Relaxed surfaces of YAgSn (P-62m)

Miller indices refer to the conventional cell with roughly a = 7.4 Å, c = 4.5 Å. A slab's termination, or an adsorbate's site, needn't be the most stable one. Unless it was free, the lattice is the bulk crystal's, which may come from another functional.

A (11-21) slab (9 Ag, 9 Sn and 9 Y atoms), relaxed in r2SCAN with the first 9 atoms held:
27
Lattice="8.6488 0 0 -0.8524 8.6067 0 0 0 22.4497" pbc="T T F"
Sn 3.472 0.65 10.502
Sn 0.305 3.519 10.502
Y 6.445 1.641 10.711
Y 0.997 6.576 10.711
Ag 6.567 4.897 11.204
Ag 4.226 7.018 11.204
Y 3.278 3.619 11.509
Ag 1.085 1.198 11.948
Sn 6.944 7.666 11.928
Sn 6.698 1.208 7.514
Sn 0.542 6.784 7.514
Y 7.398 4.225 7.94
Y 3.475 7.778 7.94
Y 0.942 1.04 8.64
Ag 4.385 2.481 8.554
Ag 2.037 4.608 8.554
Ag 6.665 7.358 8.812
Sn 4.696 5.184 9.046
Sn 5.852 3.184 13.542
Sn 2.591 6.137 13.542
Y 4.073 0.555 13.581
Y 0.151 4.108 13.581
Ag 7.498 0.995 13.928
Ag 0.251 7.559 13.928
Y 5.55 6.127 14.106
Ag 3.271 3.611 14.485
Sn 1.453 1.604 14.834

A (11-21) slab (9 Ag, 9 Sn and 9 Y atoms), relaxed in r2SCAN with the first 15 atoms held:
27
Lattice="8.6488 0 0 -0.8524 8.6067 0 0 0 22.4497" pbc="T T F"
Sn 6.698 1.208 6.264
Sn 0.542 6.784 6.264
Y 7.398 4.225 6.69
Y 3.475 7.778 6.69
Ag 4.385 2.481 7.304
Ag 2.037 4.608 7.304
Y 0.942 1.04 7.39
Ag 6.665 7.358 7.562
Sn 4.696 5.184 7.796
Sn 3.472 0.65 9.252
Sn 0.305 3.519 9.252
Y 6.445 1.641 9.461
Y 0.997 6.576 9.461
Ag 6.567 4.897 9.954
Ag 4.226 7.018 9.954
Y 3.319 3.663 10.235
Sn 6.937 7.658 10.526
Ag 1.115 1.23 10.631
Y 4.076 0.567 12.321
Sn 5.865 3.193 12.296
Y 0.163 4.112 12.321
Sn 2.599 6.151 12.296
Ag 7.504 0.969 12.592
Ag 0.224 7.563 12.592
Y 5.586 6.166 12.797
Ag 3.274 3.614 13.214
Sn 1.447 1.598 13.541

A (11-21) slab (9 Ag, 9 Sn and 9 Y atoms), relaxed in r2SCAN with the first 14 atoms held:
27
Lattice="8.6488 0 0 -0.8524 8.6067 0 0 0 22.4497" pbc="T T F"
Sn 1.453 1.604 6.366
Ag 3.271 3.611 6.714
Y 5.55 6.127 7.094
Ag 7.498 0.995 7.271
Ag 0.251 7.559 7.271
Y 4.073 0.555 7.618
Y 0.151 4.108 7.618
Sn 5.852 3.184 7.658
Sn 2.591 6.137 7.658
Ag 1.085 1.198 9.252
Sn 6.944 7.666 9.272
Y 3.278 3.619 9.691
Ag 6.567 4.897 9.995
Ag 4.226 7.018 9.995
Y 6.472 1.647 10.44
Y 1.001 6.603 10.44
Sn 3.478 0.671 10.676
Sn 0.325 3.527 10.676
Sn 4.702 5.191 12.151
Ag 6.671 7.365 12.368
Y 0.95 1.049 12.545
Ag 4.398 2.487 12.624
Ag 2.041 4.622 12.624
Y 7.407 4.229 13.236
Y 3.479 7.787 13.236
Sn 6.705 1.214 13.653
Sn 0.547 6.792 13.653

A (11-21) slab with H added as an adsorbate (9 Ag, 1 H, 9 Sn and 9 Y atoms), relaxed in r2SCAN with the first 15 atoms held:
28
Lattice="8.6488 0 0 -0.8524 8.6067 0 0 0 22.4497" pbc="T T F"
Sn 6.698 1.208 6.264
Sn 0.542 6.784 6.264
Y 7.398 4.225 6.69
Y 3.475 7.778 6.69
Ag 4.385 2.481 7.304
Ag 2.037 4.608 7.304
Y 0.942 1.04 7.39
Ag 6.665 7.358 7.562
Sn 4.696 5.184 7.796
Sn 3.472 0.65 9.252
Sn 0.305 3.519 9.252
Y 6.445 1.641 9.461
Y 0.997 6.576 9.461
Ag 6.567 4.897 9.954
Ag 4.226 7.018 9.954
Y 3.316 3.649 10.225
Sn 6.957 7.667 10.487
Ag 1.13 1.276 10.679
Sn 2.566 6.099 12.242
Sn 5.849 3.243 12.276
Y 0.144 4.083 12.307
Y 4.166 0.531 12.403
Ag 0.275 7.607 12.514
Ag 7.437 0.959 12.67
Y 5.531 6.279 12.807
Ag 3.253 3.58 13.221
H 5.105 8.32 13.477
Sn 1.438 1.568 13.586

A (11-21) slab with H added as an adsorbate (9 Ag, 1 H, 9 Sn and 9 Y atoms), relaxed in r2SCAN with the first 14 atoms held:
28
Lattice="8.6488 0 0 -0.8524 8.6067 0 0 0 22.4497" pbc="T T F"
Sn 1.453 1.604 6.366
Ag 3.271 3.611 6.714
Y 5.55 6.127 7.094
Ag 7.498 0.995 7.271
Ag 0.251 7.559 7.271
Y 4.073 0.555 7.618
Y 0.151 4.108 7.618
Sn 5.852 3.184 7.658
Sn 2.591 6.137 7.658
Ag 1.085 1.198 9.252
Sn 6.944 7.666 9.272
Y 3.278 3.619 9.691
Ag 6.567 4.897 9.995
Ag 4.226 7.018 9.995
Y 6.464 1.666 10.49
Y 1.01 6.628 10.465
Sn 3.497 0.672 10.618
Sn 0.334 3.526 10.686
Sn 4.664 5.227 12.166
Ag 6.643 7.405 12.357
Ag 2.029 4.644 12.628
Y 1.111 1.114 12.661
Ag 4.289 2.481 12.748
Y 7.364 4.231 13.222
Y 3.373 7.965 13.31
Sn 6.756 1.223 13.637
Sn 0.471 6.766 13.635
H 3.053 1.237 13.768

A (11-21) slab with H added as an adsorbate (9 Ag, 1 H, 9 Sn and 9 Y atoms), relaxed in r2SCAN with the first 15 atoms held:
28
Lattice="8.6488 0 0 -0.8524 8.6067 0 0 0 22.4497" pbc="T T F"
Sn 6.698 1.208 6.264
Sn 0.542 6.784 6.264
Y 7.398 4.225 6.69
Y 3.475 7.778 6.69
Ag 4.385 2.481 7.304
Ag 2.037 4.608 7.304
Y 0.942 1.04 7.39
Ag 6.665 7.358 7.562
Sn 4.696 5.184 7.796
Sn 3.472 0.65 9.252
Sn 0.305 3.519 9.252
Y 6.445 1.641 9.461
Y 0.997 6.576 9.461
Ag 6.567 4.897 9.954
Ag 4.226 7.018 9.954
Y 3.323 3.668 10.238
Sn 6.975 7.7 10.344
Ag 1.142 1.26 10.717
Y 4.043 0.597 12.319
Sn 5.893 3.173 12.317
Y 0.195 4.082 12.319
Sn 2.577 6.177 12.317
Ag 7.51 0.915 12.67
Y 5.638 6.224 12.699
Ag 0.171 7.564 12.67
Ag 3.317 3.662 13.209
Sn 1.502 1.658 13.602
H 7.008 7.736 13.575

A (11-21) slab with Cl added as an adsorbate (9 Ag, 1 Cl, 9 Sn and 9 Y atoms), relaxed in r2SCAN with the first 15 atoms held:
28
Lattice="8.6488 0 0 -0.8524 8.6067 0 0 0 22.4497" pbc="T T F"
Sn 6.698 1.208 6.264
Sn 0.542 6.784 6.264
Y 7.398 4.225 6.69
Y 3.475 7.778 6.69
Ag 4.385 2.481 7.304
Ag 2.037 4.608 7.304
Y 0.942 1.04 7.39
Ag 6.665 7.358 7.562
Sn 4.696 5.184 7.796
Sn 3.472 0.65 9.252
Sn 0.305 3.519 9.252
Y 6.445 1.641 9.461
Y 0.997 6.576 9.461
Ag 6.567 4.897 9.954
Ag 4.226 7.018 9.954
Y 3.317 3.648 10.216
Sn 6.931 7.64 10.586
Ag 1.165 1.275 10.664
Sn 2.574 6.105 12.165
Sn 5.848 3.26 12.258
Y 0.154 4.141 12.298
Y 4.158 0.543 12.476
Ag 7.574 1.116 12.524
Ag 0.311 7.634 12.541
Y 5.495 6.231 12.933
Ag 3.265 3.625 13.209
Sn 1.474 1.623 13.598
Cl 4.899 8.232 14.515

A (11-21) slab with Cl added as an adsorbate (9 Ag, 1 Cl, 9 Sn and 9 Y atoms), relaxed in r2SCAN with the first 15 atoms held:
28
Lattice="8.6488 0 0 -0.8524 8.6067 0 0 0 22.4497" pbc="T T F"
Sn 6.698 1.208 6.264
Sn 0.542 6.784 6.264
Y 7.398 4.225 6.69
Y 3.475 7.778 6.69
Ag 4.385 2.481 7.304
Ag 2.037 4.608 7.304
Y 0.942 1.04 7.39
Ag 6.665 7.358 7.562
Sn 4.696 5.184 7.796
Sn 3.472 0.65 9.252
Sn 0.305 3.519 9.252
Y 6.445 1.641 9.461
Y 0.997 6.576 9.461
Ag 6.567 4.897 9.954
Ag 4.226 7.018 9.954
Y 3.319 3.663 10.227
Sn 6.928 7.648 10.554
Ag 1.156 1.276 10.674
Y 4.088 0.578 12.325
Sn 5.858 3.204 12.255
Y 0.172 4.125 12.325
Sn 2.611 6.145 12.255
Ag 7.546 1.046 12.547
Ag 0.297 7.612 12.547
Y 5.585 6.166 12.946
Ag 3.275 3.616 13.209
Sn 1.468 1.621 13.591
Cl 6.51 7.187 14.998
